Relaxed point defects in Sr3Ir2O9 (R-3c)

Each is one defect in a periodic cell, named by the atoms that it adds and removes. Nearby atoms may have rearranged, and its site needn't be the most stable one. Unless it was free, the lattice is the bulk crystal's, which may come from another functional.

One Ir vacancy (Ir15O72Sr24, net moment 1 μB), relaxed in r2SCAN:
111
Lattice="0 11.152 4.5103 9.6579 -16.7279 0 9.6579 16.7279 0" pbc="T T T"
Ir 9.708 5.576 0.045
Ir 14.514 -2.785 0.118
Ir 9.646 -11.162 0.241
Ir 4.762 -2.761 0.359
O 6.451 -8.164 0.985
O 13.822 -4.276 0.969
O 16.153 -2.638 0.968
O 13.579 -1.448 0.981
Sr 6.425 0.022 1.046
O 4.095 1.404 0.985
O 6.283 2.902 0.994
O 3.889 3.974 0.998
O 13.83 6.843 1.018
O 13.499 9.676 0.998
O 8.94 -12.659 1.093
O 11.273 -11.022 1.109
O 8.707 -9.813 1.091
Sr 11.289 -2.745 1.11
O 8.968 -1.488 1.111
O 11.28 0.152 1.116
O 8.684 1.34 1.125
Sr 11.226 2.85 1.125
O 9.015 4.141 1.088
Sr 6.576 5.605 1.147
O 11.279 5.648 1.098
O 8.867 6.958 1.081
Sr 11.194 8.277 1.124
O 9.013 9.852 1.091
Sr 6.466 11.165 1.097
O 11.138 11.356 1.126
O 8.814 12.459 1.132
Sr 11.308 -8.391 1.159
Sr 6.431 -5.53 1.168
O 11.175 -5.406 1.247
O 8.811 -4.359 1.241
O 6.391 -2.608 1.226
O 3.755 -1.425 1.187
O 16.023 2.858 1.234
O 13.658 3.985 1.223
Sr 16.131 5.508 1.182
O 4.203 6.841 1.23
O 3.92 9.665 1.194
O 13.758 12.471 1.217
O 8.906 15.598 1.24
O 9.587 16.757 1.243
O 9.106 -6.939 1.267
Sr 16.119 -0.031 1.257
O 13.892 1.397 1.253
Sr 1.498 2.763 1.269
O 6.507 8.504 1.258
Sr 11.167 14.019 1.287
O 8.784 17.85 1.259
Ir 14.481 8.365 1.844
Ir 9.65 0.006 1.969
Ir 4.857 8.339 2.085
Ir 4.788 2.769 2.382
Ir 9.643 11.172 2.506
Ir 14.514 2.767 2.625
Ir 9.698 -5.554 2.653
O 12.848 -2.912 3.206
O 5.745 1.429 3.221
O 5.504 4.252 3.222
O 15.376 7.156 3.225
O 13.011 8.21 3.249
Sr 17.675 8.339 3.217
O 15.1 9.725 3.22
Sr 3.318 11.185 3.197
Sr 8.008 -2.749 3.307
O 3.185 2.621 3.278
Sr 8.021 2.805 3.326
Sr 12.857 5.569 3.288
O 10.582 9.806 3.333
Sr 12.86 11.153 3.346
O 5.733 12.585 3.28
O 5.509 15.409 3.289
O 10.517 -1.209 3.357
O 8.163 -0.143 3.361
Sr 12.871 0.004 3.413
O 10.267 1.356 3.368
Sr 3.232 5.559 3.419
O 0.69 7.114 3.358
O 3.34 8.196 3.433
Sr 8.096 8.346 3.377
O 8.011 10.987 3.351
O 17.702 10.978 3.443
O 10.323 12.632 3.402
O 10.585 21.008 3.389
O 8.028 22.23 3.385
O 10.341 -4.055 3.524
O 12.879 2.625 3.473
O 10.594 4.22 3.488
O 15.191 4.275 3.455
O 8.049 5.45 3.498
O 10.389 7.034 3.485
O 5.698 7.161 3.523
O 5.418 9.732 3.481
O 15.432 12.547 3.475
O 12.885 13.765 3.502
Sr 8.077 14.016 3.501
O 10.604 15.415 3.465
O 15.224 15.37 3.507
Sr 12.919 16.681 3.533
O 10.389 18.13 3.465
O 5.802 18.181 3.502
Sr 8.098 19.462 3.517
O 1.04 9.909 3.556
O 8.101 16.611 3.577
Ir 4.78 13.933 4.124
Ir 9.665 22.369 4.236
Ir 9.683 5.568 4.363
Ir 14.516 13.885 4.357

One interstitial He atom (HeIr8O36Sr12), relaxed in r2SCAN with the lattice free:
57
Lattice="-9.6144 0 0 4.8072 8.3264 0 -4.8072 2.7755 -9.7253" pbc="T T T"
Ir -9.614 5.551 -9.669
O -5.498 6.837 -8.925
O -3.173 8.473 -8.925
O -5.752 9.669 -8.925
Sr -8.071 2.744 -8.363
Sr -3.203 5.618 -8.363
Sr -7.955 8.291 -8.363
O -10.228 4.206 -8.252
O -8.143 5.692 -8.252
O -10.472 6.755 -8.252
O -12.818 2.966 -7.949
O -5.774 4.069 -7.949
O -0.637 9.618 -7.949
Ir -4.807 2.775 -7.048
Ir -9.614 5.551 -6.879
O -3.833 7.032 -6.39
O -6.415 8.129 -6.39
O -4.174 9.817 -6.39
O -8.687 4.198 -6.004
O -1.635 5.424 -6.004
O -8.907 7.031 -6.004
Sr -11.215 2.866 -5.92
Sr -6.489 5.508 -5.92
Sr -1.525 8.279 -5.92
O -6.271 2.588 -5.628
O -4.238 4.137 -5.628
O 0.894 9.928 -5.628
Ir -4.807 8.326 -5.506
Ir -4.807 2.775 -4.219
O -10.508 1.174 -4.098
O -5.377 6.965 -4.098
O -3.344 8.514 -4.098
Sr -8.089 2.822 -3.806
Sr -3.126 5.594 -3.806
Sr 1.6 8.236 -3.806
O -0.708 4.071 -3.721
O -7.979 5.678 -3.721
O -0.928 6.904 -3.721
O -5.441 1.285 -3.336
O -3.199 2.972 -3.336
O -5.782 4.069 -3.336
Ir 0 5.551 -2.846
Ir -4.807 8.326 -2.678
O -8.978 1.484 -1.776
O -3.841 7.033 -1.776
O 3.204 8.136 -1.776
O 0.858 4.347 -1.474
O -1.471 5.41 -1.474
O 0.613 6.896 -1.474
Sr -1.659 2.811 -1.363
Sr -6.412 5.484 -1.363
Sr -1.543 8.358 -1.363
O -3.863 1.433 -0.801
O -6.442 2.629 -0.801
O -4.117 4.264 -0.801
Ir 0 5.551 -0.057
He 0 0 0
